Relaxed surfaces of TbCoO3 (Pnma)

Miller indices refer to the conventional cell with roughly a = 5.4 Å, b = 7.4 Å, c = 5.2 Å. A slab's termination, or an adsorbate's site, needn't be the most stable one. Unless it was free, the lattice is the bulk crystal's, which may come from another functional.

A (121) slab with N added as an adsorbate (12 Co, 1 N, 36 O and 12 Tb atoms, net moment 1 μB), relaxed in RPBE with the first 35 atoms held:
61
Lattice="7.6243 0 0 -0.4588 10.6828 0 0 0 23.0074" pbc="T T F"
O 3.754 1.666 6.575
O -0.077 3.509 6.607
O -0.325 8.87 6.625
O 3.88 6.933 6.685
O 1.955 5.144 7.081
Tb 1.916 2.726 7.367
Tb 5.612 2.736 7.427
O 5.979 0.454 7.586
O 1.75 10.127 7.628
Co -0.162 10.352 7.647
Co 4.023 0.154 7.658
Co 0.176 5.061 7.671
Co 3.703 5.411 7.745
Tb 5.763 7.683 7.739
Tb 2.049 7.891 7.659
O 5.723 5.198 7.937
O 0.218 6.84 8.527
O 3.562 3.634 8.645
O 4.085 9.039 8.599
O 0.734 1.402 8.722
O 3.176 6.444 9.181
O 3.786 0.897 9.334
O 0.522 4.174 9.258
O 7.176 9.493 9.279
O 5.945 2.578 9.662
Tb 5.873 0.139 9.913
Tb 1.888 0.02 10.208
O 5.71 7.314 10.175
Co 0.229 2.55 10.254
Co 4.042 2.55 10.254
Tb 6.195 5.081 10.3
Co 0 7.892 10.254
Co 3.812 7.892 10.254
O 1.914 8.469 10.333
Tb 2.21 4.962 10.594
O 2.146 2.516 10.853
O 7.571 0.933 11.25
O 4.306 4.184 11.196
O 0.456 6.306 11.224
O 4.453 9.329 11.338
O 7.386 3.734 11.746
O 4.577 1.453 11.874
O 3.517 6.732 11.93
O -0.248 8.93 11.987
O 1.909 10.585 12.591
Tb 5.57 7.801 12.834
Tb 1.819 8.123 12.758
Co 0.175 0.066 12.902
O 2.078 4.626 12.945
Co 3.991 4.951 12.89
Co 0.208 5.386 12.883
O 5.869 5.572 12.887
Co 3.946 10.354 12.871
Tb 2.45 2.295 13.09
Tb 6.118 2.555 13.098
N 5.637 10.549 13.533
O 3.717 8.818 13.839
O 0.437 1.679 13.878
O 0.337 6.853 13.892
O 4.249 3.434 13.973
O 6.249 9.839 14.428

A (121) slab with N added as an adsorbate (12 Co, 1 N, 36 O and 12 Tb atoms, net moment 1 μB), relaxed in RPBE with the first 35 atoms held:
61
Lattice="7.6243 0 0 -0.4588 10.6828 0 0 0 23.0074" pbc="T T F"
O 3.754 1.666 6.575
O -0.077 3.509 6.607
O -0.325 8.87 6.625
O 3.88 6.933 6.685
O 1.955 5.144 7.081
Tb 1.916 2.726 7.367
Tb 5.612 2.736 7.427
O 5.979 0.454 7.586
O 1.75 10.127 7.628
Co -0.162 10.352 7.647
Co 4.023 0.154 7.658
Co 0.176 5.061 7.671
Co 3.703 5.411 7.745
Tb 5.763 7.683 7.739
Tb 2.049 7.891 7.659
O 5.723 5.198 7.937
O 0.218 6.84 8.527
O 3.562 3.634 8.645
O 4.085 9.039 8.599
O 0.734 1.402 8.722
O 3.176 6.444 9.181
O 3.786 0.897 9.334
O 0.522 4.174 9.258
O 7.176 9.493 9.279
O 5.945 2.578 9.662
Tb 5.873 0.139 9.913
Tb 1.888 0.02 10.208
O 5.71 7.314 10.175
Co 0.229 2.55 10.254
Co 4.042 2.55 10.254
Tb 6.195 5.081 10.3
Co 0 7.892 10.254
Co 3.812 7.892 10.254
O 1.914 8.469 10.333
Tb 2.21 4.962 10.594
O 2.132 2.536 10.835
O 7.56 0.942 11.246
O 4.312 4.208 11.212
O 0.455 6.304 11.262
O 4.422 9.341 11.327
O 4.527 1.459 11.849
O 7.272 3.726 11.821
O 3.642 6.774 11.977
O -0.248 8.948 11.957
O 1.855 10.572 12.544
Tb 1.83 8.08 12.73
Co 0.264 0.029 12.835
Co 3.846 10.402 12.755
O 2.065 4.671 12.891
Co -0.025 5.481 12.93
Tb 5.519 8.007 12.939
Co 4.053 4.923 12.967
Tb 2.349 2.413 13.089
Tb 6.107 2.376 13.231
O 5.646 10.566 13.436
N 5.714 5.403 13.509
O 0.122 7.047 13.814
O 3.647 8.91 13.849
O 0.472 1.545 13.937
O 4.17 3.322 13.993
O 6.512 4.674 14.282

A (121) slab with N added as an adsorbate (12 Co, 1 N, 36 O and 12 Tb atoms, net moment 1 μB), relaxed in RPBE with the first 35 atoms held:
61
Lattice="7.6243 0 0 -0.4588 10.6828 0 0 0 23.0074" pbc="T T F"
O 3.754 1.666 6.575
O -0.077 3.509 6.607
O -0.325 8.87 6.625
O 3.88 6.933 6.685
O 1.955 5.144 7.081
Tb 1.916 2.726 7.367
Tb 5.612 2.736 7.427
O 5.979 0.454 7.586
O 1.75 10.127 7.628
Co -0.162 10.352 7.647
Co 4.023 0.154 7.658
Co 0.176 5.061 7.671
Co 3.703 5.411 7.745
Tb 5.763 7.683 7.739
Tb 2.049 7.891 7.659
O 5.723 5.198 7.937
O 0.218 6.84 8.527
O 3.562 3.634 8.645
O 4.085 9.039 8.599
O 0.734 1.402 8.722
O 3.176 6.444 9.181
O 3.786 0.897 9.334
O 0.522 4.174 9.258
O 7.176 9.493 9.279
O 5.945 2.578 9.662
Tb 5.873 0.139 9.913
Tb 1.888 0.02 10.208
O 5.71 7.314 10.175
Co 0.229 2.55 10.254
Co 4.042 2.55 10.254
Tb 6.195 5.081 10.3
Co 0 7.892 10.254
Co 3.812 7.892 10.254
O 1.914 8.469 10.333
Tb 2.21 4.962 10.594
O 2.127 2.516 10.87
O 4.29 4.192 11.166
O 0.462 6.304 11.247
O 7.572 0.942 11.27
O 4.433 9.344 11.338
O 7.313 3.682 11.821
O 3.53 6.71 11.834
O 4.389 1.422 11.866
O -0.084 8.949 11.974
Co 4.105 5.02 12.836
O 5.844 5.718 12.797
Tb 1.835 7.853 12.821
Tb 5.631 7.992 12.831
Co 3.738 10.268 12.832
Co 0.447 0.077 12.895
Co 0.083 5.372 12.89
O 2.103 4.769 12.953
Tb 6.097 2.244 13.147
Tb 2.452 2.565 13.152
N 1.817 10.481 13.166
O 5.707 10.586 13.421
O 3.723 8.675 13.804
O 0.521 1.666 13.91
O 4.386 3.518 13.925
O 0.218 6.827 13.946
O 2.998 0.405 14.117

A (121) slab with N added as an adsorbate (12 Co, 1 N, 36 O and 12 Tb atoms, net moment 1 μB), relaxed in RPBE with the first 35 atoms held:
61
Lattice="7.6243 0 0 -0.4588 10.6828 0 0 0 23.0074" pbc="T T F"
O 3.754 1.666 6.575
O -0.077 3.509 6.607
O -0.325 8.87 6.625
O 3.88 6.933 6.685
O 1.955 5.144 7.081
Tb 1.916 2.726 7.367
Tb 5.612 2.736 7.427
O 5.979 0.454 7.586
O 1.75 10.127 7.628
Co -0.162 10.352 7.647
Co 4.023 0.154 7.658
Co 0.176 5.061 7.671
Co 3.703 5.411 7.745
Tb 5.763 7.683 7.739
Tb 2.049 7.891 7.659
O 5.723 5.198 7.937
O 0.218 6.84 8.527
O 3.562 3.634 8.645
O 4.085 9.039 8.599
O 0.734 1.402 8.722
O 3.176 6.444 9.181
O 3.786 0.897 9.334
O 0.522 4.174 9.258
O 7.176 9.493 9.279
O 5.945 2.578 9.662
Tb 5.873 0.139 9.913
Tb 1.888 0.02 10.208
O 5.71 7.314 10.175
Co 0.229 2.55 10.254
Co 4.042 2.55 10.254
Tb 6.195 5.081 10.3
Co 0 7.892 10.254
Co 3.812 7.892 10.254
O 1.914 8.469 10.333
Tb 2.21 4.962 10.594
O 2.149 2.524 10.891
O 4.294 4.196 11.199
O 7.546 0.957 11.263
O 0.413 6.321 11.289
O 4.432 9.33 11.311
O 4.564 1.431 11.848
O 7.362 3.732 11.782
O 3.478 6.699 11.929
O -0.227 8.967 11.912
O 1.903 10.547 12.558
Co 0.305 0.002 12.824
Tb 1.779 8.066 12.813
Co 3.921 10.34 12.78
Co 4.131 4.909 12.946
Tb 5.575 7.963 12.94
O 2.234 4.488 13.009
Tb 2.589 2.136 13.1
Tb 6.252 2.346 13.12
O 5.769 5.645 13.127
Co 0.012 5.674 13.091
O 5.69 10.582 13.44
N 1.578 5.393 13.764
O 0.595 1.544 13.903
O 3.684 8.874 13.856
O 4.397 3.336 13.95
O -0.047 7.338 13.972

A (121) slab with N added as an adsorbate (12 Co, 1 N, 36 O and 12 Tb atoms, net moment 1 μB), relaxed in RPBE with the first 35 atoms held:
61
Lattice="7.6243 0 0 -0.4588 10.6828 0 0 0 23.0074" pbc="T T F"
O 3.754 1.666 6.575
O -0.077 3.509 6.607
O -0.325 8.87 6.625
O 3.88 6.933 6.685
O 1.955 5.144 7.081
Tb 1.916 2.726 7.367
Tb 5.612 2.736 7.427
O 5.979 0.454 7.586
O 1.75 10.127 7.628
Co -0.162 10.352 7.647
Co 4.023 0.154 7.658
Co 0.176 5.061 7.671
Co 3.703 5.411 7.745
Tb 5.763 7.683 7.739
Tb 2.049 7.891 7.659
O 5.723 5.198 7.937
O 0.218 6.84 8.527
O 3.562 3.634 8.645
O 4.085 9.039 8.599
O 0.734 1.402 8.722
O 3.176 6.444 9.181
O 3.786 0.897 9.334
O 0.522 4.174 9.258
O 7.176 9.493 9.279
O 5.945 2.578 9.662
Tb 5.873 0.139 9.913
Tb 1.888 0.02 10.208
O 5.71 7.314 10.175
Co 0.229 2.55 10.254
Co 4.042 2.55 10.254
Tb 6.195 5.081 10.3
Co 0 7.892 10.254
Co 3.812 7.892 10.254
O 1.914 8.469 10.333
Tb 2.21 4.962 10.594
O 2.136 2.51 10.873
O 4.291 4.19 11.167
O 0.464 6.306 11.247
O -0.023 0.925 11.272
O 4.425 9.339 11.321
O 4.461 1.457 11.837
O 7.34 3.691 11.791
O 3.546 6.712 11.861
O -0.136 8.933 11.993
O 5.847 5.641 12.802
Tb 1.828 7.878 12.844
Tb 5.607 7.885 12.815
Co 3.842 10.288 12.821
O 2.091 4.732 12.946
Co 4.066 4.987 12.855
Co 0.108 5.352 12.889
Co 0.288 0.065 12.974
Tb 6.094 2.357 13.142
Tb 2.433 2.506 13.144
N 2.134 10.666 13.136
O 6.073 0.012 13.46
O 3.777 8.695 13.816
O 0.485 1.71 13.925
O 0.223 6.792 13.946
O 4.319 3.491 13.964
O 1.318 9.994 13.966

A (121) slab with N added as an adsorbate (12 Co, 1 N, 36 O and 12 Tb atoms, net moment 1 μB), relaxed in RPBE with the first 35 atoms held:
61
Lattice="7.6243 0 0 -0.4588 10.6828 0 0 0 23.0074" pbc="T T F"
O 3.754 1.666 6.575
O -0.077 3.509 6.607
O -0.325 8.87 6.625
O 3.88 6.933 6.685
O 1.955 5.144 7.081
Tb 1.916 2.726 7.367
Tb 5.612 2.736 7.427
O 5.979 0.454 7.586
O 1.75 10.127 7.628
Co -0.162 10.352 7.647
Co 4.023 0.154 7.658
Co 0.176 5.061 7.671
Co 3.703 5.411 7.745
Tb 5.763 7.683 7.739
Tb 2.049 7.891 7.659
O 5.723 5.198 7.937
O 0.218 6.84 8.527
O 3.562 3.634 8.645
O 4.085 9.039 8.599
O 0.734 1.402 8.722
O 3.176 6.444 9.181
O 3.786 0.897 9.334
O 0.522 4.174 9.258
O 7.176 9.493 9.279
O 5.945 2.578 9.662
Tb 5.873 0.139 9.913
Tb 1.888 0.02 10.208
O 5.71 7.314 10.175
Co 0.229 2.55 10.254
Co 4.042 2.55 10.254
Tb 6.195 5.081 10.3
Co 0 7.892 10.254
Co 3.812 7.892 10.254
O 1.914 8.469 10.333
Tb 2.21 4.962 10.594
O 2.143 2.507 10.846
O 4.304 4.2 11.172
O 7.576 0.897 11.255
O 0.47 6.347 11.342
O 4.399 9.365 11.308
O 7.364 3.67 11.752
O 4.526 1.475 11.877
O 3.523 6.74 11.893
O -0.242 8.874 12.136
O 1.898 10.533 12.548
Tb 5.441 7.856 12.73
Tb 1.9 8.146 12.673
Co 3.918 10.402 12.79
Co 0.274 0.018 12.9
O 2.147 4.572 12.903
Co 4.076 4.941 12.892
O 5.848 5.642 12.908
Tb 2.503 2.349 13.086
Tb 6.188 2.393 13.147
Co 0.226 5.276 13.079
O 5.66 10.68 13.462
O 3.733 8.852 13.811
O 0.56 1.59 13.908
O 4.355 3.422 13.969
N 0.465 6.066 14.538
O 1.064 7.105 14.827

A (121) slab (12 Co, 36 O and 12 Tb atoms), relaxed in RPBE with the first 35 atoms held:
60
Lattice="7.6243 0 0 -0.4588 10.6828 0 0 0 23.0074" pbc="T T F"
O 3.754 1.666 6.575
O -0.077 3.509 6.607
O -0.325 8.87 6.625
O 3.88 6.933 6.685
O 1.955 5.144 7.081
Tb 1.916 2.726 7.367
Tb 5.612 2.736 7.427
O 5.979 0.454 7.586
O 1.75 10.127 7.628
Co -0.162 10.352 7.647
Co 4.023 0.154 7.658
Co 0.176 5.061 7.671
Co 3.703 5.411 7.745
Tb 5.763 7.683 7.739
Tb 2.049 7.891 7.659
O 5.723 5.198 7.937
O 0.218 6.84 8.527
O 3.562 3.634 8.645
O 4.085 9.039 8.599
O 0.734 1.402 8.722
O 3.176 6.444 9.181
O 3.786 0.897 9.334
O 0.522 4.174 9.258
O 7.176 9.493 9.279
O 5.945 2.578 9.662
Tb 5.873 0.139 9.913
Tb 1.888 0.02 10.208
O 5.71 7.314 10.175
Co 0.229 2.55 10.254
Co 4.042 2.55 10.254
Tb 6.195 5.081 10.3
Co 0 7.892 10.254
Co 3.812 7.892 10.254
O 1.914 8.469 10.333
Tb 2.21 4.962 10.594
O 2.138 2.524 10.846
O 7.563 0.925 11.248
O 4.297 4.205 11.172
O 0.447 6.291 11.229
O 4.448 9.34 11.326
O 7.346 3.699 11.785
O 4.521 1.468 11.862
O 3.537 6.745 11.907
O -0.217 8.944 11.982
O 1.901 10.59 12.572
Co 0.282 0.043 12.837
Co 4.06 4.952 12.848
Tb 5.57 7.897 12.846
Tb 1.859 8.102 12.77
Co 3.919 10.375 12.761
O 2.101 4.65 12.921
Co 0.162 5.432 12.86
O 5.873 5.661 12.888
Tb 2.468 2.367 13.082
Tb 6.165 2.377 13.142
O 5.669 10.641 13.426
O 3.742 8.853 13.823
O 0.533 1.593 13.902
O 4.327 3.439 13.93
O 0.336 6.909 13.887

A (121) slab (16 Co, 48 O and 16 Tb atoms), relaxed in r2SCAN+U:
80
Lattice="7.4677 0 0 -0.3317 10.5025 0 0 0 25.5165" pbc="T T F"
O 3.662 1.676 7.857
O -0.101 3.49 7.86
O 3.818 6.883 7.915
O -0.22 8.712 7.899
O 1.899 5.109 8.34
Tb 1.868 2.736 8.645
Tb 5.506 2.681 8.719
Co 3.906 0.145 8.884
O 5.804 0.427 8.858
Co 0.112 5.016 8.895
Co 3.665 5.366 8.931
Tb 1.963 7.792 8.866
O 1.757 10.035 8.894
Co -0.134 10.241 8.872
Tb 5.664 7.628 8.968
O 5.62 5.172 9.19
O 0.21 6.731 9.813
O 4.016 8.941 9.848
O 0.575 1.438 9.922
O 3.497 3.653 9.904
O 3.189 6.362 10.365
O 3.672 0.963 10.493
O 0.457 4.134 10.452
O 7.051 9.371 10.458
O 5.776 2.575 10.933
Tb 5.665 0.13 11.245
Tb 1.796 0.071 11.321
Co 0.174 2.537 11.443
Co 3.914 2.581 11.443
O 5.587 7.287 11.407
Co -0.002 7.773 11.419
Co 3.728 7.829 11.413
O 1.853 8.327 11.407
Tb 6.009 5.066 11.532
Tb 2.144 4.955 11.723
O 2.044 2.537 11.949
O 7.345 0.968 12.521
O 4.167 4.179 12.468
O 0.444 6.238 12.505
O 4.158 9.284 12.58
O 7.21 3.676 12.937
O 4.354 1.489 12.995
O 3.455 6.723 13.011
O -0.268 8.781 13.049
O 1.855 10.423 13.567
Tb 1.755 8.005 13.793
Tb 5.358 7.894 13.984
O 2.047 4.633 14.11
Co 0.172 5.131 14.104
Co 3.902 5.187 14.098
O 5.78 5.673 14.109
Co -0.014 10.379 14.073
Co 3.726 10.423 14.073
Tb 2.436 2.387 14.196
Tb 6.034 2.328 14.272
O 5.592 10.385 14.584
O 0.559 1.494 15.024
O 4.317 3.589 15.059
O 3.443 8.826 15.065
O 0.71 6.599 15.151
O 3.657 1.02 15.595
O 0.403 9.307 15.612
O -0.116 4.019 15.669
O 3.689 6.229 15.704
O 5.748 7.788 16.326
Tb 5.703 5.332 16.549
Co 0.325 2.312 16.632
Co 4.034 2.719 16.645
O 2.143 2.925 16.622
Co 0.234 7.594 16.585
Co 3.787 7.944 16.621
O 5.895 2.03 16.659
Tb 1.937 5.168 16.651
Tb 5.862 10.279 16.797
Tb 2.031 10.224 16.871
O 2.001 7.851 17.176
O 4.119 4.248 17.617
O 0.081 6.078 17.602
O 0.569 0.781 17.66
O 4.001 9.47 17.657

A (302) slab (28 Co, 84 O and 28 Tb atoms), relaxed in r2SCAN+U:
140
Lattice="7.3924 0 0 0 18.8756 0 0 0 25.7159" pbc="T T F"
O 7.055 2.434 7.783
O 0.45 6.031 7.771
Co 7.357 4.27 7.888
O 5.634 4.698 8.01
O 3.385 11.477 8.146
Tb 1.825 13.371 8.135
O 0.307 11.5 8.16
O 5.371 0.527 8.262
Co 7.339 0.741 8.527
O 1.812 1.022 8.539
Tb 5.531 10.248 8.453
Co 3.548 0.427 8.628
O 4.088 8.504 8.66
O 7.125 8.688 8.731
O 1.83 15.524 8.724
Tb 5.834 6.753 8.805
Tb 1.838 9.948 8.846
O 3.881 13.915 9.132
O 7.185 13.928 9.147
Co 0.033 15.825 9.274
Co 3.621 15.771 9.278
O 0.172 17.76 9.261
Tb 5.404 2.914 9.355
Tb 1.942 6.056 9.416
O 3.445 17.671 9.368
O 5.522 16.084 9.513
O 0.455 4.217 9.618
O 3.325 4.163 9.58
O 5.544 11.8 9.884
Co 3.666 12.147 9.936
Co 0.024 12.159 9.945
O 1.845 12.568 10.135
O 3.912 1.316 10.173
O 6.984 1.368 10.228
Tb 1.83 2.55 10.208
O 1.899 8.154 10.204
Tb 5.547 18.191 10.289
O 4.15 6.562 10.511
O 7.087 6.606 10.616
Co 0.046 8.521 10.636
Co 3.755 8.462 10.572
O 3.36 10.369 10.629
O 0.396 10.406 10.68
O 5.589 8.893 10.944
Tb 5.532 14.325 10.916
Tb 1.772 17.659 10.859
O 5.579 4.317 11.148
O 0.356 15.702 11.089
O 3.273 15.689 11.086
Co 3.722 4.803 11.335
Co 0.021 4.841 11.38
O 1.875 5.323 11.564
O 1.816 0.849 11.726
O 4.01 12.813 11.727
O 7.053 12.827 11.737
Tb 1.821 14.108 11.811
Tb 5.553 10.904 11.971
Co 3.674 1.138 12.091
Co 7.36 1.158 12.098
O 0.338 3.08 12.121
O 3.359 3.058 12.097
O 4.062 18.117 12.103
O 6.987 18.126 12.104
Tb 5.567 7.071 12.449
Tb 1.882 10.289 12.423
O 5.517 1.488 12.463
O 3.379 8.35 12.537
O 0.403 8.376 12.562
O 5.515 15.831 12.671
Co 3.666 16.366 12.848
Co 7.362 16.363 12.868
O 1.819 16.898 13.045
O 4.099 5.477 13.154
O 7.075 5.503 13.179
Tb 5.578 3.564 13.292
Tb 1.871 6.783 13.267
O 1.821 12.366 13.253
O 4.035 10.774 13.595
O 7.055 10.796 13.619
Co 3.663 12.696 13.618
Co 7.371 12.715 13.625
O 0.366 14.613 13.613
O 3.29 14.603 13.612
Tb 1.857 2.95 13.745
Tb 5.517 18.622 13.905
O 0.314 1.04 13.988
O 3.356 1.026 13.979
O 5.512 13.004 13.99
O 5.571 8.531 14.152
Co 3.717 9.012 14.336
Co 0.026 9.05 14.381
O 1.883 9.536 14.568
O 4.052 17.027 14.627
O 6.969 17.04 14.63
O 1.893 4.961 14.772
Tb 1.836 18.404 14.8
Tb 5.468 15.07 14.857
O 4.092 3.448 15.036
O 7.056 3.485 15.087
Co 3.742 5.333 15.08
Co 0.059 5.391 15.144
O 3.391 7.248 15.1
O 0.453 7.292 15.205
Tb 1.851 14.538 15.427
O 5.595 5.699 15.512
Tb 5.526 11.304 15.507
O 0.216 12.538 15.543
O 3.288 12.485 15.488
O 5.541 1.286 15.581
Co 3.72 1.695 15.771
Co 7.362 1.707 15.78
O 1.848 2.053 15.832
O 4.151 9.637 16.098
O 7.021 9.691 16.136
O 1.826 16.645 16.203
Tb 5.638 7.797 16.3
O 7.141 15.058 16.347
Tb 1.708 10.939 16.361
Co 3.729 16.904 16.442
Co 7.317 16.958 16.438
O 3.868 14.97 16.455
O 0.185 18.814 16.584
O 3.489 18.802 16.569
Tb 5.534 3.906 16.869
Tb 2.138 7.1 16.911
O 3.428 5.166 16.985
O 5.526 17.205 16.992
O 0.392 5.35 17.056
Co 7.244 13.427 17.088
O 5.508 12.832 17.177
Co 3.642 13.112 17.189
Tb 1.835 3.606 17.262
O 1.675 13.327 17.453
Tb 5.521 0.482 17.58
O 4.003 2.353 17.556
O 7.081 2.376 17.57
O 1.938 9.156 17.706
Co 3.661 9.584 17.828
O 4.146 7.822 17.945
O 3.358 11.419 17.933

A (001) slab (8 Co, 24 O and 8 Tb atoms), relaxed in r2SCAN+U:
40
Lattice="5.3964 0 0 0 7.3924 0 0 0 25.1667" pbc="T T F"
O 4.441 0.153 7.836
O 4.441 3.543 7.836
O 2.787 5.544 8.34
Tb 0.187 1.848 8.649
Tb 5.059 5.544 8.714
Co 2.874 3.723 8.793
Co 2.874 7.366 8.793
O 2.52 1.848 9.005
O 1.109 4.021 9.739
O 1.109 7.068 9.739
O 3.756 4.03 10.359
O 3.756 7.058 10.359
O 5.211 1.848 10.796
Tb 2.281 5.544 11.188
Co 5.383 0.005 11.29
Tb 2.968 1.848 11.335
Co 5.383 3.691 11.29
O 0.093 5.544 11.782
O 1.565 0.378 12.326
O 1.565 3.318 12.326
O 4.264 0.378 12.84
O 4.264 3.318 12.84
O 2.791 5.544 13.384
Tb 0.27 1.848 13.831
Co 2.685 0.005 13.876
Co 2.685 3.691 13.876
Tb 4.979 5.544 13.979
O 2.513 1.848 14.37
O 1.058 4.03 14.808
O 1.058 7.058 14.808
O 3.807 4.021 15.427
O 3.807 7.068 15.427
O 5.219 1.848 16.161
Co 0.176 3.723 16.374
Co 0.176 7.366 16.374
Tb 2.886 1.848 16.518
Tb 2.361 5.544 16.453
O 0.089 5.544 16.827
O 1.743 0.153 17.331
O 1.743 3.543 17.331

A (201) slab (20 Co, 60 O and 20 Tb atoms), relaxed in r2SCAN+U with the first 34 atoms held:
100
Lattice="7.3924 0 0 0 11.649 0 0 0 27.1749" pbc="T T F"
O 4.046 0.188 11.633
O 7.043 0.188 11.633
O 5.544 2.44 11.718
Tb 1.848 7.812 11.742
O 4.046 6.489 11.882
O 7.043 6.489 11.882
Tb 5.544 4.602 12.311
O 5.544 9.707 12.472
Co 0 10.186 12.585
Co 3.696 10.186 12.585
O 1.848 10.665 12.697
Tb 1.848 4.122 12.858
O 0.349 2.235 13.288
O 3.347 2.235 13.288
Tb 5.544 0.912 13.427
O 1.848 6.284 13.451
O 0.349 8.536 13.536
O 3.347 8.536 13.536
Co 0 6.649 13.78
Co 3.696 6.649 13.78
O 4.046 4.763 14.024
O 7.043 4.763 14.024
Tb 1.848 0.737 14.134
O 5.544 7.015 14.11
O 4.046 11.063 14.273
O 7.043 11.063 14.273
Tb 5.544 9.177 14.702
O 5.544 2.633 14.864
Co 0 3.112 14.976
Co 3.696 3.112 14.976
O 1.848 3.591 15.088
Tb 1.848 8.696 15.249
O 0.349 6.81 15.679
O 3.347 6.81 15.679
O 5.544 1.089 7.623
O 1.848 1.46 7.887
Co 0.038 0.996 8.012
Co 3.658 0.996 8.012
Tb 1.848 6.588 8.253
O 0.281 4.729 8.465
O 3.415 4.729 8.465
O 1.848 8.796 8.563
Tb 5.544 3.606 8.683
O 0.196 11.066 8.903
O 3.5 11.066 8.903
Co 0.041 9.125 9.077
Co 3.655 9.125 9.077
O 3.903 7.266 9.172
O 7.186 7.266 9.172
O 5.544 9.473 9.309
Tb 1.848 3.285 9.365
O 4.023 2.037 9.463
O 7.066 2.037 9.463
Tb 5.544 11.645 9.902
O 5.544 5.177 10.111
Co 0.002 5.605 10.187
Co 3.694 5.605 10.187
O 1.848 6.034 10.326
Tb 1.848 11.194 10.462
O 0.376 9.29 10.88
O 3.32 9.29 10.88
O 1.848 1.717 11.034
Tb 5.544 7.945 10.987
O 0.342 3.961 11.141
O 3.354 3.961 11.141
Co 0.005 2.076 11.407
Co 3.691 2.076 11.407
Tb 5.544 5.514 15.81
O 1.848 10.826 15.834
O 0.411 1.458 15.93
O 3.285 1.458 15.93
Co 0.028 11.215 16.212
Co 3.669 11.215 16.212
O 4.047 9.342 16.396
O 7.041 9.342 16.396
O 4.058 4.035 16.604
O 7.031 4.035 16.604
O 5.544 11.604 16.559
Tb 1.848 5.372 16.652
Tb 5.544 2.11 17.214
O 5.544 7.295 17.192
Co 3.709 7.703 17.374
Co 7.38 7.703 17.374
O 1.848 8.113 17.419
Tb 1.848 1.559 17.801
O 0.363 11.274 18.093
O 3.333 11.274 18.093
O 1.848 3.797 18.22
Tb 5.544 10.009 18.15
O 0.199 6.054 18.33
O 3.497 6.054 18.33
Co 3.745 4.105 18.406
Co 7.344 4.105 18.406
O 3.872 2.329 18.673
O 7.216 2.329 18.673
Tb 1.848 9.737 18.759
O 5.544 4.483 18.863
O 4.019 8.569 19.067
O 7.07 8.569 19.067
Tb 5.544 6.669 19.263

A (111) slab (16 Co, 48 O and 16 Tb atoms), relaxed in r2SCAN+U with the first 32 atoms held:
80
Lattice="7.4677 0 0 3.568 8.2802 0 0 0 29.1574" pbc="T T F"
Tb 9.613 7.271 11.982
O 3.659 3.076 12.092
O 5.765 4.775 12.051
O 4.355 0.474 12.37
Co 3.9 4.919 12.541
Co 7.633 4.919 12.541
O 7.344 1.085 12.712
O 9.502 5.063 13.032
O 4.141 6.763 12.991
Tb 5.653 2.567 13.1
Tb 1.801 2.511 13.211
O 7.216 6.452 13.606
O 2.197 0.419 14.031
O 7.344 3.76 14.062
Co 3.9 8.219 14.206
Co 7.633 8.219 14.206
O 4.355 4.398 14.35
O 9.502 7.739 14.382
O 4.483 1.706 14.807
Tb 9.898 5.647 15.202
Tb 6.045 5.591 15.313
O 7.558 1.396 15.422
O 2.197 3.095 15.381
O 4.355 7.074 15.701
Co 4.065 3.239 15.871
Co 7.799 3.239 15.871
O 7.344 7.684 16.042
O 8.04 5.082 16.321
Tb 2.085 0.887 16.43
O 5.934 3.383 16.362
Tb 5.7 0.831 16.541
O 3.648 4.772 16.936
O 3.937 7.911 7.787
Tb 6.141 0.743 8.629
O 9.336 6.45 8.701
Tb 2.042 0.677 8.816
O 7.189 4.825 8.798
O 7.922 2.179 9.064
O 3.532 2.768 9.24
Co 3.681 6.704 9.219
Co 7.531 6.543 9.301
O 4.162 0.192 9.499
Tb 9.137 4.18 9.675
O 5.607 6.78 9.663
Tb 5.366 4.266 9.937
O 10.789 8.174 10.323
O 5.783 2.134 10.607
O 3.438 5.394 10.644
Co 3.916 1.667 10.812
Co 7.655 1.656 10.897
O 2.053 1.149 11.028
O 7.904 6.137 11.051
O 8.074 3.422 11.454
Tb 6 7.346 11.932
O 3.781 2.064 17.332
O 9.687 7.031 17.337
Co 4.105 6.542 17.538
Co 7.807 6.572 17.522
O 8.261 2.659 17.603
O 5.961 6.04 17.679
O 0.991 0.002 18.127
Tb 6.338 3.908 18.605
Tb 2.327 3.825 18.735
O 7.607 8.059 18.702
O 6.081 1.408 18.777
O 8.255 5.457 18.952
Co 4.154 1.6 19.06
Co 8.011 1.499 19.256
O 3.863 6.097 19.357
O 4.411 3.404 19.596
O 2.427 1.644 19.667
Tb 9.597 7.461 19.851
Tb 5.826 7.445 19.988
O 7.848 3.231 20.087
O 0.364 0.288 20.63
Co 4.111 4.859 20.63
O 5.993 5.247 20.592
Co 7.927 5.118 20.717
O 2.359 4.992 21.049
O 7.876 6.903 21.143
